Relaxed structures from a DFT study of one Rh atom on free-standing monolayer 1T-SnS2 with two S vacancies, one in each face and as close as they can be

They can include metastable forms and reference structures, such as a clean host or a free molecule. Learned potentials proposed many of the starting structures, and made any amorphous part.

A slab (RhS30Sn16, net moment 3 μB), relaxed in r2SCAN+rVV10:
47
Lattice="14.6204 0 0 -7.3102 12.6617 0 0 0 17" pbc="T T F"
S 0.941 2.75 6.771
S -4.459 12.106 6.77
S 11.82 2.635 6.979
S 4.652 2.689 6.974
S -0.932 5.801 6.952
S 2.778 5.825 6.965
S 10.038 5.798 7.016
S 8.19 8.922 6.978
S -2.754 8.958 6.952
S 0.918 8.974 6.972
S 4.57 8.966 7.041
S 2.737 12.141 7.041
S -0.879 12.159 6.964
S 8.291 2.632 7.107
S 6.423 5.867 7.106
Sn -0.837 1.726 8.18
Sn -6.236 11.078 8.177
Sn 2.814 1.627 8.298
Sn 0.933 4.772 8.381
Sn -0.921 7.912 8.411
Sn -2.713 11.087 8.381
Sn 6.435 1.594 8.501
Sn -2.745 4.763 8.458
Sn 4.596 4.78 8.501
Sn 8.234 4.756 8.543
Sn -4.559 7.907 8.458
Sn 2.709 7.872 8.46
Sn 4.328 10.942 8.549
Sn 0.86 11.076 8.46
Sn 10.117 1.547 8.639
Sn 6.397 7.991 8.637
Rh 6.388 12.131 9.26
S -0.865 3.644 9.823
S -4.589 10.095 9.822
S 4.582 0.498 9.876
S 2.72 3.723 9.876
S 0.879 6.822 9.893
S -2.73 6.867 9.913
S -0.965 10.015 9.893
S 8.191 0.496 9.981
S 6.39 3.692 9.982
S 10.097 3.735 9.991
S 4.523 6.85 9.981
S 8.281 6.88 9.991
S 2.597 9.943 9.976
S 11.715 0.392 10.23
S 6.195 9.952 10.229

A slab (RhS30Sn16, net moment 3 μB), relaxed in r2SCAN+rVV10:
47
Lattice="14.6204 0 0 -7.3102 12.6617 0 0 0 17" pbc="T T F"
S -4.328 12.146 6.694
S 4.583 2.657 6.85
S -1.194 5.9 6.821
S 2.935 5.901 6.755
S 8.255 8.863 6.76
S -2.724 8.989 6.823
S 0.969 9.03 6.827
S 4.621 9.058 6.892
S -0.808 12.192 6.869
S 8.222 2.688 6.967
S 6.404 5.842 6.972
S 10.019 5.793 6.952
S 2.835 12.21 6.996
S 11.956 2.677 7.221
S 0.45 1.236 7.752
Sn -6.065 10.947 7.945
Sn 0.897 4.675 8.042
Sn -4.532 7.911 8.337
Sn -0.876 7.914 8.273
Sn 2.745 7.884 8.276
Sn -2.609 11.041 8.272
Sn 2.931 1.583 8.37
Sn 6.423 1.619 8.38
Sn 4.547 4.795 8.377
Sn 4.469 10.998 8.434
Sn 0.94 11.089 8.354
Sn 8.191 4.807 8.456
Sn -2.797 4.918 8.516
Sn 6.393 7.978 8.462
Sn 9.948 1.652 8.57
Rh 6.688 12.133 9.058
Sn 13.273 2.027 9.169
S 0.947 6.759 9.637
S -4.538 10.084 9.704
S 4.596 0.435 9.823
S 2.836 3.592 9.827
S -0.861 10.009 9.787
S 2.699 9.997 9.84
S 8.098 0.472 9.928
S 6.353 3.705 9.855
S 4.522 6.886 9.851
S -2.755 7.029 9.881
S 8.26 6.953 9.875
S 10.006 3.851 9.988
S 6.332 10.037 10.041
S 11.886 0.401 10.306
S -1.049 4.076 10.257

A slab (RhS30Sn16, net moment 3 μB), relaxed in r2SCAN+rVV10:
47
Lattice="14.6204 0 0 -7.3102 12.6617 0 0 0 17" pbc="T T F"
S -4.101 12.096 6.301
S 8.313 8.588 6.583
S 4.644 2.748 6.77
S -2.544 8.755 6.816
S -0.678 12.161 6.874
S 6.369 5.908 7.043
S 8.299 2.679 7.137
S 10.155 5.641 7.113
S 2.704 5.851 7.098
S 0.993 8.97 7.06
S 4.586 9.205 7.122
S -0.963 5.621 7.237
Sn -6.04 10.906 7.301
S 2.83 12.317 7.289
S 0.521 1.6 7.534
S 11.987 2.499 7.756
Sn 2.885 1.524 7.976
Sn -2.591 10.989 8.075
Sn -4.485 7.863 8.29
Sn 6.359 1.613 8.358
Sn 4.551 4.841 8.46
Sn -0.839 7.864 8.497
Sn 2.805 7.971 8.531
Sn 6.433 8.112 8.466
Sn 0.952 11.098 8.544
Sn 8.158 4.84 8.553
Rh 7.072 12.327 8.696
Sn 0.897 4.731 8.779
Sn 4.561 11.253 8.804
Sn 9.878 1.677 8.908
Sn 11.83 4.76 8.855
S -4.618 10.147 9.345
S 4.396 0.439 9.59
Sn 13.28 1.624 9.832
S 2.835 3.45 9.807
S -0.971 10.039 9.839
S 6.277 3.691 9.904
S 8.27 7.055 9.878
S 6.607 10.347 9.927
S 7.902 0.544 10.043
S -2.773 7.019 10
S 4.633 6.954 9.964
S 0.963 6.925 10.058
S 2.709 10.029 10.07
S 9.846 3.864 10.243
S -1.011 3.939 10.581
S 11.216 0.514 10.699

A slab (RhS30Sn16, net moment 3 μB), relaxed in r2SCAN+rVV10:
47
Lattice="14.6204 0 0 -7.3102 12.6617 0 0 0 17" pbc="T T F"
S 0.827 2.937 6.549
S -4.355 11.915 6.55
S 4.748 2.744 6.908
S -0.984 5.824 7.153
S 10.023 5.789 7.24
S 2.784 5.878 7.163
S -2.761 8.901 7.155
S 0.956 8.996 7.225
S -0.83 12.138 7.163
Sn 2.629 1.521 7.262
S 8.274 2.617 7.293
S 6.401 5.862 7.294
S 4.62 8.975 7.362
S 2.769 12.179 7.361
S 12.089 2.469 7.48
S 8.182 9.239 7.482
Sn 0.907 4.716 8.437
Sn -2.775 11.093 8.438
Sn 6.31 1.549 8.629
Sn 4.495 4.695 8.629
Sn 8.184 4.727 8.712
Sn 11.873 4.753 8.702
Sn -0.9 7.924 8.652
Sn 2.747 7.917 8.729
Sn 10.051 7.908 8.703
Sn 0.918 11.086 8.729
Sn 10.062 1.573 8.847
Sn 6.391 7.932 8.849
Sn 4.578 11.087 8.942
Sn -0.78 1.684 9.213
Sn -6.244 11.147 9.216
Rh 1.849 1.07 9.573
S 4.174 0.486 9.872
S 2.506 3.376 9.87
S 6.249 3.611 10.109
S 0.912 6.805 10.063
S -2.737 6.863 10.13
S -0.962 10.052 10.063
S 8.102 0.533 10.204
S 10.028 3.725 10.203
S -0.883 3.935 10.222
S 4.51 6.753 10.204
S 8.238 6.825 10.204
S -4.345 9.933 10.224
S 2.722 10.015 10.254
S 11.879 0.61 10.449
S 6.465 9.986 10.451

A slab (RhS30Sn16, net moment 3 μB), relaxed in r2SCAN+rVV10:
47
Lattice="14.6204 0 0 -7.3102 12.6617 0 0 0 17" pbc="T T F"
Sn 13.505 1.125 6.614
S 11.574 2.826 6.892
S 0.913 2.581 7.137
S -0.907 5.846 7.224
S 8.138 2.644 7.281
S 2.748 5.828 7.275
S 6.38 5.858 7.332
S 10.012 5.895 7.285
S -2.765 8.996 7.33
S 0.916 8.993 7.346
S 2.799 12.037 7.345
S -4.451 12.142 7.272
S -0.893 12.158 7.342
S 4.477 2.608 7.418
S 4.557 9.066 7.405
S 8.134 9.18 7.408
Sn 10.098 1.594 8.582
Sn -2.681 4.688 8.624
Sn 0.901 4.73 8.678
Sn 8.242 4.765 8.733
Sn 6.383 1.605 8.825
Sn 4.565 4.749 8.791
Sn -0.948 7.916 8.774
Sn 2.695 7.874 8.8
Sn 6.402 7.95 8.842
Sn -4.596 7.973 8.788
Sn -2.76 11.117 8.782
Sn 0.865 11.099 8.81
Sn 2.656 1.524 8.915
Sn -6.409 11.318 8.875
Rh -0.122 1.204 9.085
Sn 4.432 10.945 9.077
S 12.362 0.574 9.766
S -0.811 3.404 9.928
S 10.152 3.646 10.107
S 8.334 0.563 10.207
S 2.715 3.788 10.233
S -2.746 6.803 10.186
S 0.868 6.811 10.212
S 8.246 6.856 10.248
S 4.606 0.524 10.325
S 6.442 3.733 10.251
S 4.545 6.863 10.25
S -0.96 10.029 10.254
S -4.633 10.127 10.271
S 2.606 9.979 10.386
S 6.345 9.985 10.363

A slab (RhS30Sn16, net moment 3 μB), relaxed in r2SCAN+rVV10:
47
Lattice="14.6204 0 0 -7.3102 12.6617 0 0 0 17" pbc="T T F"
S 0.96 2.862 6.49
S -4.456 11.897 6.858
S 4.823 2.801 6.989
S 11.761 2.726 7.186
S 9.876 5.99 7.189
S 8.209 2.656 7.326
S -0.945 5.698 7.307
S 2.751 5.894 7.272
S 6.382 5.97 7.333
S -2.773 8.933 7.316
S -0.867 12.14 7.298
S 0.912 8.961 7.399
Sn 2.766 1.561 7.462
S 2.749 12.063 7.454
S 4.53 9.14 7.557
S 8.152 9.362 7.595
Sn 13.783 1.264 7.827
Sn 11.644 4.871 8.47
Sn 0.976 4.584 8.615
Sn 6.347 1.599 8.747
Sn 4.598 4.805 8.679
Sn -2.765 11.11 8.664
Sn 10.042 1.571 8.812
Sn 8.163 4.795 8.753
Sn -0.932 7.888 8.833
Sn -4.63 8.033 8.817
Sn 2.678 7.869 8.895
Sn 0.843 11.083 8.863
Sn 6.388 8.06 8.961
Sn 4.336 11.033 9.256
Sn -6.262 11.388 9.274
Rh 2.156 1.497 9.878
S 0.013 2.52 9.854
S 4.319 0.581 10.074
S 2.855 3.677 10.138
S 11.888 0.584 10.226
S 6.364 3.708 10.194
S 10.134 3.77 10.16
S 0.844 6.684 10.234
S -2.801 6.754 10.174
S 8.127 0.56 10.277
S 4.527 6.818 10.305
S 8.255 6.886 10.293
S -0.991 10.047 10.255
S -4.426 10.028 10.361
S 2.524 9.915 10.488
S 6.359 10.162 10.51

A slab (RhS30Sn16, net moment 3 μB), relaxed in r2SCAN+rVV10:
47
Lattice="14.6204 0 0 -7.3102 12.6617 0 0 0 17" pbc="T T F"
S 1.17 3.053 6.526
S 11.671 2.75 6.855
Sn -0.721 1.592 7.035
S -0.941 5.882 7.167
S 2.828 5.931 7.175
S -4.555 12.031 7.25
S 4.499 2.572 7.299
S 8.205 2.594 7.26
S 6.422 5.839 7.306
S 10.03 5.85 7.276
S -2.785 8.965 7.343
S 0.92 8.986 7.337
S -0.909 12.114 7.309
S 2.82 11.992 7.382
S 4.599 9.077 7.461
S 8.129 9.131 7.497
Sn 0.956 4.731 8.457
Sn 10.132 1.516 8.608
Sn -2.666 4.677 8.588
Sn 2.514 1.532 8.702
Sn 4.573 4.716 8.682
Sn 8.254 4.702 8.708
Sn 6.35 1.567 8.758
Sn -0.938 7.906 8.765
Sn 2.709 7.862 8.8
Sn 10.041 7.913 8.825
Sn -2.789 11.109 8.76
Sn 0.856 11.074 8.805
Sn 6.401 7.885 8.898
Sn -6.396 11.193 9.032
Sn 4.434 10.893 9.18
Rh -0.098 0.987 9.375
S -0.704 3.316 9.744
S 12.251 0.499 9.934
S 10.203 3.582 10.077
S 2.704 3.78 10.065
S 0.867 6.735 10.135
S 4.478 0.547 10.202
S 8.291 0.538 10.191
S 6.428 3.682 10.184
S -2.713 6.734 10.19
S 4.543 6.782 10.238
S -0.975 10.019 10.241
S 8.268 6.765 10.266
S -4.57 10.035 10.335
S 2.569 9.914 10.416
S 6.327 9.878 10.474
